Trigonal Ta7Zn6 from first principles

This crystal was derived from Ta7Cu6 (R-3m; itself a constructed crystal) by replacing Cu by Zn.

Structure relaxed by r2SCAN in the program VASP. Relaxed separately: PBEsol (VASP), the machine-learned potential PET-OMAD-S and N12 (VASP).

Computing times, on virtual CPUs of a shared Intel Xeon server
Method | k-points | One run
r2SCAN (VASP) | 7×7×7 | 3.1 min on 16 CPUs
PBEsol (VASP) | 7×7×7 | 4.3 min on 2 CPUs
N12 (VASP) | 7×7×7 | 2.9 min on 4 CPUs
PET-OMAD-S | n/a | under 1 s on 1 CPU
One run is the wall time to compute the 13-atom cell from scratch, at fixed geometry with those k-points, plus any analysis of its bands, orbitals and charges, which differs between methods.

N12 is a nonseparable gradient functional of the Minnesota family, fitted to molecules and solids. The density of states is a broadened average over interpolated bands, and can be 20% or more from the value at the Fermi level itself.

The crystal is trigonal (R-3m). Its primitive cell in fractional coordinates:
a, b, c = 5.051, 5.051, 9.751 Å; α, β, γ = 105.01°, 90°, 120°
Zn 0.5829 0.6732 0.7635
Zn 0.4171 0.3268 0.2365
Zn 0.0903 0.1806 0.7635
Zn 0.9097 0.8194 0.2365
Zn 0.0903 0.6732 0.7635
Zn 0.9097 0.3268 0.2365
Ta 0 0 0
Ta 0.8321 0.6643 0.4964
Ta 0.1679 0.3357 0.5036
Ta 0.6514 0.3028 0.9542
Ta 0.3486 0.6972 0.0458
Ta 0.545 0.09 0.635
Ta 0.455 0.91 0.365

At 0 K, PET-OMAD-S finds no imaginary vibration in a supercell of 52 atoms.

Property | r2SCAN | PBEsol | PET-OMAD-S | N12
Formation energy (eV/atom) | −0.083 | −0.055 | −0.065 | −0.010
Volume per atom (Å³) | 15.81 | 15.53 | 15.51 | 15.62
Bulk modulus (GPa) | n/a | n/a | 175 | n/a
Density of states within 0.4 eV of E_F (states/eV per atom) | 0.45 | 0.50 | n/a | 0.52

It has no band gap in r2SCAN, and the states at the Fermi level are mainly Ta d.